Relaxed structures from a DFT study of an O vacancy near the interface of amorphous SiO2 on amorphous InGaZnO4 (model 2)

They can include metastable forms and reference structures, such as a clean host or a free molecule. Learned potentials proposed many of the starting structures, and made any amorphous part.

A periodic cell (Ga20In20O149Si35Zn20, charge +1, net moment 1 μB), relaxed in r2SCAN:
244
Lattice="11 0 0 0 11 0 0 0 26.7144" pbc="T T T"
Zn 9.755 1.119 0.118
In 0.013 8.96 0.126
O 3.463 8.995 0.152
In 8.558 6.074 0.346
O 7.416 4.064 0.39
Zn 10.778 3.707 0.691
O 6.662 6.98 0.831
O 6.858 9.636 0.859
O 9.846 10.486 0.998
Ga 2.612 10.526 1.142
Zn 2.619 7.511 1.217
O 9.691 7.732 1.343
O 9.564 2.377 1.649
Zn 2.411 2.538 1.746
O 3.903 6.21 1.697
Zn 6.167 0.244 1.771
O 1.442 9.187 1.81
O 4.279 10.941 1.884
O 1.069 4.053 2.111
O 1.659 0.856 2.2
O 9.132 5.263 2.2
In 8.456 9.18 2.327
Zn 10.579 0.714 2.548
In 7.901 3.384 2.467
In 5.653 6.593 2.647
Zn 10.657 6.565 2.583
O 3.713 3.352 2.817
O 1.473 6.829 2.935
O 6.607 1.773 3.083
In 2.815 5.191 3.198
O 7.456 7.56 3.482
O 8.934 10.796 3.526
O 6.718 4.953 3.611
Ga 4.504 10.142 3.567
Ga 1.611 8.564 3.652
O 3.504 8.639 3.728
O 6.362 10.157 3.686
In 0.062 3.594 3.891
Zn 4.795 2.311 3.973
Ga 8.437 5.86 3.95
Zn 1.904 0.803 4.32
O 0.131 1.603 4.279
O 9.089 3.965 4.407
O 4.413 6.174 4.446
O 3.862 0.576 4.527
Ga 7.355 0.614 4.493
O 10.01 6.67 4.516
O 0.906 9.982 4.633
O 1.581 4.604 5.082
Zn 6.904 8.58 5.146
Zn 10.065 0.017 5.195
Ga 5.707 5.048 5.332
Ga 3.691 7.647 5.483
O 4.566 3.53 5.564
O 1.765 7.732 5.566
O 8.639 1.309 5.66
O 5.036 8.973 5.905
Ga 2.773 3.559 6.146
O 6.642 6.665 6.099
O 8.33 9.53 6.068
O 6.191 0.92 6.174
In 0.228 6.3 6.207
O 2.329 1.75 6.269
O 7.02 4.167 6.41
In 4.311 0.033 6.542
In 9.039 3.209 6.458
Ga 1.089 9.43 6.489
O 10.981 10.919 6.956
O 9.525 5.258 7.137
O 3.981 6.64 7.052
Zn 7.873 0.365 7.324
Zn 6.144 2.638 7.289
Ga 7.713 5.744 7.33
O 2.705 9.824 7.261
Ga 0.877 1.44 7.434
O 10.901 2.993 7.444
Zn 5.577 7.709 7.487
O 10.858 8.27 7.459
Ga 9.037 8.796 7.58
O 2.827 4.075 7.893
O 8.026 2.232 8.144
O 1.065 6.043 8.228
O 8.17 7.364 8.338
Ga 2.968 5.915 8.381
O 4.431 0.593 8.582
Zn 0.053 4.428 8.769
O 8.363 10.087 8.774
Zn 3.337 2.466 8.875
O 5.396 3.024 9.015
O 5.42 8.741 9.017
O 1.673 1.383 9.094
O 7.17 5.203 9.069
In 3.532 9.684 9.188
Ga 0.653 7.783 9.255
O 2.567 7.719 9.558
Ga 8.584 2.664 9.833
O 4.154 5.72 9.823
Ga 8.693 6.137 9.812
Ga 5.637 4.608 9.931
O 0.487 9.542 10.038
Zn 9.812 10.537 10.029
O 9.956 1.472 10.141
O 9.466 4.348 10.168
O 10.301 7.037 10.234
In 7.002 8.913 10.315
In 5.258 1.314 10.455
Ga 0.685 1.95 10.515
O 3.664 2.612 10.847
O 1.02 3.789 10.788
O 7.34 2.12 11.113
Ga 3.679 7.057 11.138
O 3.482 10.575 11.063
O 7.86 7.091 11.17
O 6.077 10.593 11.321
O 8.708 9.712 11.522
Ga 2.716 3.896 11.646
In 1.556 10.091 11.741
O 5.887 4.706 11.759
O 5.29 7.847 11.847
Zn 10.555 4.648 11.917
O 0.893 1.077 12.099
O 2.954 5.663 12.231
In 9.642 7.92 12.243
O 2.697 8.245 12.289
In 7.612 0.363 12.458
Zn 6.921 3.364 12.682
O 10.765 6.279 12.847
In 6.672 6.387 12.765
In 4.383 9.621 12.768
Zn 1.447 7.028 13.177
O 0.285 9.044 13.293
O 2.567 3.393 13.415
O 6.157 1.816 13.481
O 8.078 4.729 13.513
O 10.337 3.456 13.605
O 8.992 0.75 13.835
O 8.14 7.572 13.816
O 2.428 10.472 13.797
In 0.933 2.078 13.889
O 5.615 10.449 14.19
In 3.446 5.051 14.252
O 5.258 6.202 14.395
Si 1.12 9.836 14.478
Si 9.171 4.1 14.566
Si 5.603 0.967 14.757
O 0.156 0.053 14.995
O 2.158 6.478 15.082
Si 9.513 10.993 15.132
O 4.138 1.485 15.237
Si 8.146 8.114 15.339
O 8.914 9.519 15.303
O 8.285 3.038 15.42
O 4.011 8.223 15.6
O 1.625 2.447 15.733
O 9.849 5.024 15.738
Si 5.28 7.217 15.693
O 1.414 8.893 15.748
O 6.586 8.121 15.801
O 6.592 1.149 16.045
Si 2.507 7.751 16.043
Si 3.152 2.378 16.131
O 3.88 3.945 16.131
O 9.187 0.799 16.486
Si 7.978 1.864 16.48
O 8.888 7.268 16.48
O 5.067 6.2 16.939
Si 9.385 5.855 17.053
Si 4.62 4.725 17.406
O 2.534 7.517 17.628
O 3.152 1.931 17.674
O 8.191 5.099 17.846
O 5.881 3.885 17.892
O 7.969 2.443 17.989
O 10.521 6.178 18.163
O 0.718 0.777 18.439
Si 7.39 3.857 18.481
O 3.559 4.826 18.597
Si 1.998 1.767 18.785
O 1.364 3.186 19.234
Si 2.567 7.914 19.193
O 9.845 9.791 19.314
O 2.993 9.447 19.468
Si 10.855 0.051 19.613
Si 10.829 6.55 19.714
O 1.121 7.514 19.783
O 2.866 1.086 19.98
O 3.649 7.029 19.991
O 7.41 3.917 20.097
Si 3.738 5.431 20.094
O 9.962 1.116 20.473
O 0.064 5.139 20.503
O 9.676 7.424 20.474
Si 2.564 10.6 20.533
Si 1.212 3.995 20.624
O 5.186 5.122 20.66
Si 9.298 8.989 20.654
O 0.97 10.475 20.653
O 2.592 4.761 21
O 7.712 9.072 21.039
Si 6.439 4.382 21.296
O 0.96 2.874 21.757
Si 9.497 0.542 21.924
O 9.865 9.916 21.922
O 3.209 10.487 21.984
O 7.875 0.539 22.077
O 5.932 3.128 22.171
O 7.145 5.458 22.265
Si 7.268 10.028 22.3
O 5.676 9.957 22.351
Si 4.398 10.648 23.039
O 10.216 1.412 23.085
Si 0.554 2.336 23.208
O 4.823 1.146 23.444
Si 5.303 2.655 23.568
O 9.323 4.815 23.556
Si 8.015 5.752 23.561
O 8.628 7.236 23.555
O 7.812 9.641 23.793
O 1.665 1.471 24.029
O 3.995 3.544 24.006
O 0.432 3.626 24.157
O 0.628 6.21 24.192
O 3.917 9.964 24.402
Si 10.627 4.957 24.492
Si 8.805 8.568 24.472
O 3.054 7.493 24.677
O 6.424 2.873 24.76
O 10.251 9.043 24.912
O 7.159 5.426 24.953
Si 1.849 6.549 25.219
Si 3.939 8.69 25.368
Si 3.552 3.916 25.525
O 5.513 8.272 25.495
O 2.486 5.101 25.631
Si 1.645 1.499 25.659
Si 6.479 4.144 25.794
O 8.081 8.053 25.872
O 10.138 5.016 26.066
O 1.848 0.028 26.243
O 0.25 2.113 26.241
O 2.831 2.576 26.233
O 4.931 4.345 26.269
O 1.218 7.213 26.547
Si 6.646 8.324 26.62

A periodic cell (Ga20In20O149Si35Zn20, charge +2), relaxed in r2SCAN:
244
Lattice="11 0 0 0 11 0 0 0 26.7144" pbc="T T T"
O 7.181 2.003 0.116
In 0.064 9.1 0.073
O 3.402 9.152 0.127
Zn 9.122 1.293 0.247
In 8.782 6.37 0.295
Zn 10.727 3.669 0.743
O 6.924 7.307 0.77
O 9.766 10.611 0.967
O 6.64 9.873 1.132
Ga 2.582 10.618 1.138
Zn 2.703 7.621 1.241
Zn 6.088 0.823 1.363
O 9.79 7.89 1.368
Zn 2.39 2.64 1.745
O 4.086 6.354 1.651
O 4.289 0.209 1.78
O 9.52 2.495 1.825
O 1.442 9.266 1.839
O 1.052 4.175 2.103
O 9.014 5.352 2.107
O 1.656 0.944 2.171
In 8.437 9.388 2.31
Zn 10.617 0.802 2.469
Zn 10.808 6.669 2.522
In 5.81 6.787 2.602
O 3.711 3.454 2.793
In 8.009 3.436 2.862
O 1.625 6.927 2.937
O 6.581 1.917 3.177
In 2.966 5.328 3.185
Ga 4.617 10.357 3.42
O 7.544 7.721 3.49
O 8.968 10.942 3.549
O 6.801 5.114 3.655
Ga 1.708 8.69 3.668
O 3.602 8.852 3.698
In 0.188 3.701 3.94
Ga 8.525 6.065 3.898
O 6.396 10.23 3.855
Zn 4.784 2.452 4.015
Zn 1.951 0.891 4.334
O 0.193 1.71 4.251
O 4.516 6.366 4.395
O 10.149 6.776 4.416
O 3.909 0.696 4.5
Ga 7.351 0.709 4.526
O 9.228 4.164 4.464
O 0.957 10.098 4.638
O 1.649 4.749 5.099
Zn 10.098 0.196 5.184
Zn 6.915 8.742 5.204
Ga 5.744 5.228 5.367
O 4.572 3.731 5.527
Ga 3.763 7.788 5.478
O 1.843 7.857 5.548
O 8.653 1.5 5.626
O 5.06 9.067 6.027
O 6.697 6.812 6.113
O 8.368 9.678 6.115
O 6.222 1.05 6.215
Ga 2.815 3.702 6.189
In 0.285 6.428 6.204
O 2.374 1.888 6.261
O 7.052 4.291 6.418
In 4.358 0.119 6.532
In 9.095 3.356 6.518
Ga 1.114 9.569 6.49
O 0.005 0.067 6.936
O 4.042 6.672 7.002
O 9.561 5.418 7.069
Zn 7.939 0.476 7.335
Zn 6.224 2.748 7.322
Ga 7.764 5.881 7.339
O 2.717 9.968 7.276
Ga 0.929 1.564 7.44
O 10.9 8.385 7.438
O 10.973 3.137 7.452
Zn 5.589 7.786 7.547
Ga 9.073 8.915 7.617
O 2.862 4.18 7.944
O 8.099 2.334 8.164
O 1.109 6.142 8.207
Ga 3.025 6.043 8.389
O 8.213 7.476 8.372
O 4.484 0.671 8.592
O 8.402 10.198 8.81
Zn 3.404 2.551 8.892
Zn 0.214 4.495 8.86
O 5.45 3.112 9.031
O 1.727 1.483 9.092
O 7.243 5.288 9.067
O 5.436 8.789 9.094
In 3.559 9.783 9.201
Ga 0.699 7.88 9.253
O 2.614 7.793 9.523
O 4.253 5.845 9.802
Ga 8.755 6.214 9.838
Ga 8.643 2.734 9.871
Ga 5.707 4.7 9.938
O 0.545 9.639 10.031
Zn 9.847 10.604 10.082
O 10.015 1.541 10.156
O 9.525 4.42 10.186
O 10.35 7.136 10.231
In 7.038 8.969 10.368
In 5.313 1.375 10.47
Ga 0.747 1.997 10.539
O 1.067 3.85 10.787
O 3.72 2.674 10.862
O 7.387 2.167 11.133
O 3.515 10.646 11.087
Ga 3.769 7.12 11.153
O 7.911 7.138 11.21
O 6.111 10.658 11.363
O 8.742 9.766 11.558
Ga 2.76 3.945 11.665
O 5.943 4.775 11.764
In 1.592 10.139 11.77
O 5.355 7.911 11.912
Zn 10.567 4.66 11.965
O 0.943 1.133 12.126
O 3.044 5.704 12.23
In 9.679 7.971 12.29
O 2.74 8.293 12.262
In 7.64 0.411 12.522
Zn 6.93 3.408 12.695
O 10.809 6.315 12.83
In 6.726 6.433 12.822
In 4.418 9.689 12.8
Zn 1.512 7.027 13.121
O 0.315 9.097 13.296
O 2.58 3.438 13.426
O 6.21 1.867 13.538
O 8.097 4.743 13.543
O 10.346 3.463 13.632
O 2.455 10.495 13.831
O 9.02 0.76 13.905
In 0.966 2.107 13.938
O 8.198 7.603 13.878
O 5.643 10.509 14.236
In 3.511 5.052 14.281
O 5.308 6.204 14.454
Si 1.143 9.856 14.509
Si 9.176 4.101 14.599
Si 5.642 1.024 14.818
O 2.176 6.48 14.995
O 0.186 0.071 15.055
Si 9.54 0.019 15.213
O 4.178 1.564 15.273
Si 8.18 8.134 15.409
O 8.952 9.54 15.393
O 8.304 3.059 15.489
O 9.847 5.047 15.746
O 4.019 8.201 15.658
O 1.665 2.493 15.773
Si 5.311 7.224 15.756
O 6.609 8.145 15.836
O 1.431 8.877 15.754
Si 2.499 7.705 16.015
O 6.615 1.192 16.12
Si 3.184 2.42 16.198
O 3.887 3.997 16.228
O 9.21 0.836 16.562
Si 8 1.906 16.577
O 8.899 7.272 16.557
O 5.118 6.221 17.015
Si 9.396 5.839 17.083
Si 4.659 4.755 17.501
O 2.454 7.304 17.565
O 3.191 1.934 17.727
O 8.218 5.116 17.934
O 5.916 3.897 17.963
O 7.995 2.484 18.096
O 10.596 6.064 18.141
O 0.724 0.846 18.458
Si 7.404 3.898 18.6
O 3.668 4.835 18.751
Si 2.058 1.744 18.855
Si 2.483 7.846 19.084
O 2.781 9.428 19.143
O 9.92 9.729 19.131
O 1.494 3.169 19.357
Si 10.822 0.041 19.547
Si 10.828 6.461 19.692
O 1.083 7.462 19.776
O 2.914 0.957 20.002
O 3.606 7.111 19.975
O 7.357 4.042 20.231
Si 3.776 5.532 20.214
O 9.61 7.336 20.335
O 9.794 0.997 20.403
Si 9.28 8.918 20.417
Si 2.506 10.441 20.385
O 0.088 5.094 20.543
O 0.922 10.501 20.627
Si 1.279 3.999 20.72
O 7.661 9.069 20.654
O 5.225 5.405 20.882
O 2.634 4.816 21.108
Si 6.34 4.409 21.444
O 9.836 9.765 21.736
O 3.217 9.894 21.707
Si 9.414 0.362 21.858
O 0.979 2.88 21.854
O 5.611 3.077 21.988
Si 7.266 9.663 22.126
O 7.833 0.205 22.243
O 5.698 9.662 22.427
O 4.388 0.943 22.79
O 6.991 5.157 22.751
Si 4.287 10.342 22.806
O 10.113 1.302 22.974
Si 0.414 2.248 23.211
O 7.968 8.68 23.228
Si 4.98 2.336 23.26
O 9.406 5.159 23.593
O 3.817 3.225 24.012
O 1.42 1.341 24.114
Si 7.877 5.282 24.073
O 0.159 3.476 24.217
O 0.918 5.969 24.29
O 3.787 9.898 24.273
O 6.151 2.102 24.377
Si 10.69 4.958 24.555
Si 8.617 8.29 24.624
O 3.193 7.385 24.818
O 7.966 6.724 24.915
O 10.16 8.303 25.019
O 7.391 4.253 25.276
Si 2.046 6.385 25.386
Si 3.916 8.736 25.375
Si 3.538 3.56 25.573
O 5.495 8.468 25.601
Si 1.288 1.379 25.734
Si 6.454 2.957 25.71
O 2.79 4.964 25.809
O 7.935 9.144 25.821
O 10.177 5.022 26.125
O 10.922 1.996 26.344
O 2.558 2.391 26.287
O 5.009 3.47 26.31
O 1.499 10.873 26.29
O 1.322 7.13 26.63
Si 6.637 8.727 26.686

A periodic cell (Ga20In20O149Si35Zn20, charge +1, net moment 1 μB), relaxed in r2SCAN:
244
Lattice="11 0 0 0 11 0 0 0 26.7144" pbc="T T T"
In 8.588 6.168 0.119
In 0.074 9.057 0.067
Zn 9.096 1.152 0.232
O 3.505 9.085 0.161
O 7.098 1.693 0.251
Zn 10.673 3.575 0.648
O 6.704 7.068 0.79
O 6.845 9.686 0.936
O 9.787 10.516 1.009
Ga 2.595 10.555 1.133
Zn 2.697 7.574 1.244
O 9.749 7.724 1.266
Zn 6.091 0.482 1.401
Zn 2.316 2.59 1.708
O 3.979 6.23 1.679
O 4.284 0.061 1.835
O 9.52 2.4 1.792
O 1.455 9.207 1.828
O 8.912 5.238 2.022
O 0.969 4.128 2.06
O 1.651 0.874 2.182
In 8.499 9.217 2.275
Zn 10.753 6.495 2.375
Zn 10.597 0.716 2.46
In 5.725 6.652 2.606
In 7.936 3.341 2.739
O 3.553 3.335 2.909
O 1.532 6.848 2.917
O 6.551 1.833 3.225
In 2.861 5.247 3.192
O 7.503 7.608 3.468
Ga 4.552 10.228 3.483
O 8.924 10.805 3.544
O 6.731 5.006 3.64
Ga 1.632 8.59 3.646
O 3.533 8.726 3.717
Ga 8.479 5.944 3.811
O 6.356 10.132 3.778
In 0.103 3.608 3.876
Zn 4.764 2.352 4.005
O 0.146 1.623 4.244
Zn 1.915 0.823 4.301
O 10.113 6.623 4.341
O 9.144 4.036 4.405
O 4.445 6.247 4.413
O 3.862 0.597 4.521
Ga 7.332 0.598 4.493
O 0.909 10.007 4.624
O 1.566 4.648 5.091
Zn 6.885 8.633 5.145
Zn 10.07 0.088 5.158
Ga 5.711 5.117 5.341
Ga 3.706 7.694 5.467
O 1.779 7.761 5.543
O 8.622 1.369 5.631
O 4.551 3.611 5.564
O 5.025 8.984 5.979
In 0.235 6.324 6.144
O 6.636 6.713 6.109
O 8.311 9.566 6.092
O 6.188 0.939 6.211
Ga 2.766 3.607 6.154
O 2.323 1.8 6.256
O 7.024 4.198 6.403
In 4.32 0.029 6.53
In 9.04 3.251 6.46
Ga 1.075 9.473 6.472
O 10.966 10.966 6.93
O 3.978 6.627 7.016
O 9.528 5.316 7.054
Zn 7.886 0.386 7.311
Zn 6.16 2.661 7.281
Ga 7.727 5.786 7.311
O 2.68 9.867 7.263
Ga 0.876 1.475 7.42
O 10.899 3.033 7.441
O 10.853 8.299 7.425
Zn 5.555 7.713 7.51
Ga 9.033 8.826 7.587
O 2.802 4.099 7.912
O 8.043 2.253 8.14
O 1.059 6.071 8.187
O 8.182 7.384 8.343
Ga 2.967 5.951 8.372
O 4.428 0.602 8.58
Zn 0.119 4.438 8.788
O 8.36 10.111 8.787
Zn 3.345 2.477 8.863
O 5.401 3.043 9.002
O 7.195 5.213 9.049
O 1.671 1.407 9.079
O 5.401 8.725 9.055
Ga 0.651 7.8 9.224
In 3.522 9.701 9.182
O 2.566 7.722 9.529
Ga 8.596 2.675 9.832
O 4.185 5.753 9.798
Ga 8.706 6.149 9.809
Ga 5.658 4.628 9.915
O 0.493 9.561 10.016
Zn 9.809 10.547 10.043
O 9.964 1.482 10.148
O 9.483 4.36 10.158
O 10.309 7.059 10.219
In 7.003 8.921 10.327
In 5.272 1.326 10.44
Ga 0.695 1.952 10.517
O 3.673 2.615 10.837
O 1.027 3.797 10.777
O 7.346 2.124 11.109
Ga 3.709 7.063 11.129
O 3.478 10.58 11.062
O 7.868 7.093 11.172
O 6.074 10.607 11.323
O 8.705 9.717 11.531
Ga 2.724 3.895 11.64
O 5.912 4.717 11.742
In 1.553 10.09 11.735
Zn 10.547 4.631 11.928
O 5.305 7.856 11.871
O 0.906 1.083 12.102
O 2.988 5.657 12.217
In 9.647 7.923 12.246
O 2.7 8.243 12.259
In 7.601 0.366 12.479
Zn 6.928 3.37 12.678
O 10.772 6.275 12.824
In 6.688 6.388 12.777
In 4.379 9.631 12.774
Zn 1.468 6.997 13.132
O 0.285 9.053 13.273
O 2.57 3.388 13.405
O 6.167 1.835 13.5
O 8.088 4.72 13.523
O 10.343 3.45 13.621
O 8.992 0.734 13.848
O 8.161 7.565 13.827
O 2.432 10.459 13.796
In 0.945 2.071 13.905
O 5.615 10.471 14.189
In 3.469 5.025 14.255
O 5.275 6.175 14.405
Si 1.119 9.824 14.472
Si 9.174 4.091 14.585
Si 5.611 0.984 14.777
O 0.162 0.043 15.001
O 2.153 6.453 15.02
Si 9.517 10.986 15.149
O 4.152 1.51 15.264
O 8.93 9.506 15.323
O 8.294 3.03 15.444
Si 8.151 8.105 15.353
O 4.004 8.19 15.586
O 1.64 2.451 15.744
Si 5.287 7.202 15.698
O 1.409 8.861 15.727
O 9.843 5.024 15.754
O 6.581 8.126 15.781
Si 2.495 7.707 16.004
O 6.604 1.146 16.063
Si 3.159 2.389 16.17
O 3.866 3.966 16.172
O 9.195 0.794 16.503
Si 7.987 1.863 16.515
O 8.862 7.249 16.505
O 5.095 6.198 16.954
Si 9.372 5.84 17.08
Si 4.644 4.728 17.442
O 2.504 7.397 17.572
O 3.162 1.944 17.71
O 5.9 3.859 17.879
O 8.19 5.08 17.883
O 7.981 2.433 18.028
O 10.512 6.153 18.183
O 0.721 0.817 18.421
Si 7.386 3.843 18.53
O 3.646 4.83 18.68
Si 2.012 1.769 18.828
Si 2.536 7.893 19.111
O 1.424 3.193 19.312
O 2.92 9.453 19.262
O 9.79 9.816 19.263
Si 10.822 0.063 19.557
Si 10.829 6.556 19.727
O 1.102 7.539 19.739
O 2.859 1.029 20.006
O 3.624 7.083 19.97
O 7.361 3.929 20.144
Si 3.803 5.5 20.157
O 9.946 1.162 20.39
Si 2.52 10.509 20.436
O 0.129 5.169 20.534
O 9.677 7.452 20.462
Si 9.269 9.015 20.622
O 0.926 10.434 20.575
Si 1.277 4.027 20.691
O 5.275 5.351 20.746
O 7.684 9.07 21.022
O 2.671 4.786 21.057
Si 6.446 4.457 21.378
Si 9.407 0.614 21.825
O 1.004 2.917 21.837
O 3.177 10.167 21.846
O 7.782 0.574 21.931
O 9.82 9.998 21.857
O 5.724 3.225 22.13
Si 7.249 10.052 22.269
O 7.266 5.352 22.423
O 5.667 9.912 22.411
Si 4.288 10.546 22.931
O 10.057 1.537 22.981
O 4.499 1.131 23.082
Si 0.472 2.303 23.219
Si 5.112 2.556 23.442
O 9.615 5.007 23.466
O 8.682 7.371 23.469
Si 8.215 5.819 23.638
O 7.884 9.781 23.751
O 1.402 1.255 24.062
O 3.89 3.402 24.135
O 0.478 3.511 24.286
O 0.96 6.053 24.272
Si 8.856 8.673 24.415
O 3.808 9.963 24.353
Si 10.804 4.941 24.533
O 6.303 2.463 24.565
O 3.258 7.393 24.817
O 10.327 9.085 24.86
O 7.601 5.547 25.103
Si 2.078 6.431 25.381
Si 3.989 8.738 25.379
O 5.588 8.486 25.477
Si 1.25 1.315 25.686
Si 3.476 3.591 25.683
O 2.762 5.014 25.909
O 8.137 8.261 25.855
Si 6.387 2.922 26.118
O 10.287 5.006 26.094
O 10.836 1.877 26.253
O 2.436 2.412 26.277
O 1.566 10.855 26.296
O 4.846 3.318 26.572
O 1.327 7.198 26.592
Si 6.702 8.435 26.613

A periodic cell (Ga20In20O149Si35Zn20, charge +2), relaxed in HSE06:
244
Lattice="11 0 0 0 11 0 0 0 26.7144" pbc="T T T"
O 7.13 1.969 0.067
O 3.249 9.197 0.077
Zn 9.06 1.217 0.198
In 8.927 6.514 0.242
In 0.089 9.065 0.19
Zn 10.527 3.663 0.745
O 7.122 7.481 0.81
O 9.732 10.545 0.932
O 6.697 9.961 1.131
Ga 2.533 10.692 1.146
Zn 2.791 7.645 1.244
Zn 6.054 0.846 1.353
O 9.935 7.845 1.531
Zn 2.217 2.796 1.706
O 4.216 6.405 1.672
O 4.262 0.188 1.78
O 9.403 2.417 1.782
O 1.45 9.33 1.885
O 8.883 5.312 1.993
O 1.604 1.042 2.139
O 0.815 4.329 2.096
In 8.486 9.354 2.327
Zn 0.037 6.43 2.421
Zn 10.566 0.856 2.477
In 5.946 6.814 2.581
O 3.554 3.504 2.81
In 7.968 3.45 2.817
O 1.789 6.971 2.921
O 6.54 1.947 3.175
In 3.125 5.429 3.278
Ga 4.61 10.397 3.44
O 7.632 7.722 3.531
O 8.969 10.943 3.538
O 6.819 5.145 3.661
Ga 1.713 8.721 3.684
Ga 8.623 6.039 3.793
O 3.593 8.918 3.763
O 6.385 10.245 3.877
Zn 4.73 2.502 3.971
In 0.198 3.778 4.014
O 0.189 1.781 4.248
Zn 1.935 0.936 4.328
O 10.304 6.59 4.312
O 9.195 4.133 4.412
O 4.603 6.473 4.415
O 3.9 0.743 4.506
Ga 7.337 0.733 4.511
O 0.957 10.137 4.647
O 1.674 4.8 5.123
Zn 10.101 0.226 5.179
Zn 6.926 8.76 5.231
O 4.556 3.831 5.442
Ga 5.798 5.276 5.36
O 1.835 7.897 5.547
Ga 3.772 7.861 5.497
O 8.638 1.509 5.615
O 5.079 9.114 6.066
O 8.393 9.684 6.128
O 6.219 1.076 6.227
Ga 2.843 3.75 6.194
In 0.313 6.449 6.198
O 6.692 6.838 6.168
O 2.379 1.948 6.262
O 7.056 4.309 6.432
In 4.368 0.148 6.538
In 9.079 3.372 6.487
Ga 1.122 9.609 6.498
O 0.022 0.109 6.932
O 9.565 5.44 7
O 4.001 6.737 7.01
Zn 7.95 0.479 7.324
Zn 6.261 2.759 7.35
Ga 7.788 5.9 7.345
O 2.731 9.998 7.28
Ga 0.932 1.613 7.428
O 10.952 3.167 7.429
O 10.917 8.415 7.445
Zn 5.573 7.795 7.569
Ga 9.09 8.927 7.632
O 2.901 4.217 7.945
O 8.125 2.346 8.159
O 1.101 6.153 8.206
Ga 3.018 6.079 8.399
O 8.257 7.477 8.379
O 4.483 0.687 8.601
Zn 0.191 4.514 8.848
O 8.405 10.204 8.814
Zn 3.401 2.58 8.906
O 5.464 3.132 9.046
O 1.712 1.54 9.085
O 7.25 5.316 9.07
O 5.443 8.799 9.119
In 3.577 9.789 9.197
Ga 0.694 7.899 9.261
O 2.604 7.808 9.524
O 4.263 5.876 9.802
Ga 8.652 2.743 9.871
Ga 5.714 4.728 9.938
Ga 8.756 6.238 9.852
O 0.535 9.65 10.051
Zn 9.837 10.613 10.097
O 10.014 1.552 10.184
O 9.527 4.434 10.175
O 10.352 7.151 10.243
In 7.035 8.989 10.384
In 5.326 1.397 10.455
Ga 0.745 2.002 10.552
O 1.067 3.847 10.812
O 3.74 2.686 10.873
O 7.394 2.175 11.13
O 3.502 10.622 11.082
Ga 3.77 7.12 11.168
O 7.904 7.158 11.22
O 6.108 10.685 11.346
O 8.725 9.767 11.566
Ga 2.758 3.937 11.681
O 5.965 4.795 11.76
In 1.59 10.135 11.775
O 5.348 7.916 11.929
Zn 10.569 4.661 11.975
O 0.961 1.135 12.134
O 3.056 5.693 12.235
In 9.669 7.976 12.299
O 2.735 8.286 12.261
In 7.629 0.419 12.514
Zn 6.922 3.411 12.694
O 10.798 6.325 12.821
In 6.721 6.441 12.826
In 4.405 9.688 12.785
Zn 1.503 7.029 13.127
O 0.315 9.089 13.293
O 2.579 3.448 13.442
O 6.218 1.856 13.537
O 10.34 3.436 13.631
O 8.091 4.719 13.571
O 2.446 10.481 13.826
O 8.984 0.685 13.926
In 0.974 2.11 13.939
O 8.192 7.589 13.883
O 5.622 10.501 14.21
In 3.51 5.058 14.285
O 5.304 6.202 14.455
Si 1.139 9.846 14.505
Si 9.172 4.062 14.607
Si 5.641 1.006 14.803
O 2.183 6.48 14.99
O 0.177 0.052 15.051
Si 9.536 10.966 15.226
O 4.184 1.557 15.256
Si 8.18 8.096 15.421
O 8.993 9.474 15.429
O 8.32 3.009 15.496
O 4.023 8.19 15.67
O 1.437 8.869 15.747
O 1.678 2.461 15.77
O 9.855 4.997 15.752
Si 5.312 7.215 15.759
O 6.607 8.136 15.838
Si 2.503 7.7 16.012
O 6.611 1.152 16.106
Si 3.196 2.404 16.189
O 3.893 3.982 16.213
O 9.197 0.78 16.572
Si 7.994 1.853 16.571
O 8.858 7.197 16.56
O 5.122 6.202 17.007
Si 9.402 5.785 17.086
Si 4.667 4.734 17.484
O 2.449 7.285 17.555
O 3.221 1.912 17.714
O 5.928 3.884 17.936
O 8.26 5.042 17.962
O 7.97 2.421 18.09
O 10.616 6.042 18.115
O 0.774 0.8 18.442
Si 7.404 3.84 18.594
O 3.67 4.808 18.726
Si 2.098 1.701 18.846
Si 2.494 7.815 19.074
O 2.794 9.393 19.134
O 9.98 9.685 19.093
O 1.523 3.116 19.357
Si 10.865 0 19.523
Si 10.846 6.424 19.667
O 1.103 7.418 19.77
O 2.962 0.91 19.982
O 3.622 7.08 19.954
O 7.336 3.959 20.22
Si 3.779 5.503 20.187
O 9.816 0.955 20.348
O 9.632 7.301 20.302
Si 9.315 8.882 20.365
Si 2.538 10.404 20.378
O 0.098 5.052 20.506
O 7.696 9.038 20.581
O 0.957 10.486 20.622
Si 1.29 3.967 20.7
O 5.228 5.365 20.839
O 2.636 4.796 21.083
Si 6.309 4.343 21.413
O 9.862 9.736 21.681
O 3.25 9.831 21.691
Si 9.425 0.326 21.799
O 0.983 2.87 21.847
O 5.543 3.032 21.949
Si 7.31 9.605 22.063
O 7.851 0.152 22.186
O 5.746 9.598 22.386
O 6.952 5.08 22.713
O 4.391 0.877 22.754
Si 4.338 10.277 22.773
O 10.103 1.268 22.917
O 8.061 8.604 23.125
Si 0.356 2.26 23.182
Si 4.94 2.284 23.227
O 9.321 5.323 23.623
O 3.77 3.158 23.985
O 1.359 1.397 24.124
O 10.98 3.5 24.124
Si 7.771 5.286 24.062
O 6.108 2.058 24.338
O 0.875 5.964 24.306
O 3.889 9.844 24.256
Si 10.608 4.99 24.53
Si 8.404 8.21 24.621
O 3.128 7.395 24.8
O 7.656 6.718 24.875
O 7.351 4.193 25.218
Si 2.019 6.369 25.386
O 9.835 7.998 25.361
Si 3.869 8.717 25.393
Si 3.505 3.537 25.536
O 7.694 9.299 25.586
Si 1.21 1.411 25.737
Si 6.416 2.919 25.662
O 2.799 4.964 25.763
O 5.374 8.352 25.831
O 10.123 5.018 26.1
O 10.834 2.02 26.312
O 2.477 2.434 26.284
O 4.97 3.43 26.267
O 1.425 10.913 26.299
O 1.335 7.098 26.666
Si 6.627 8.818 26.696
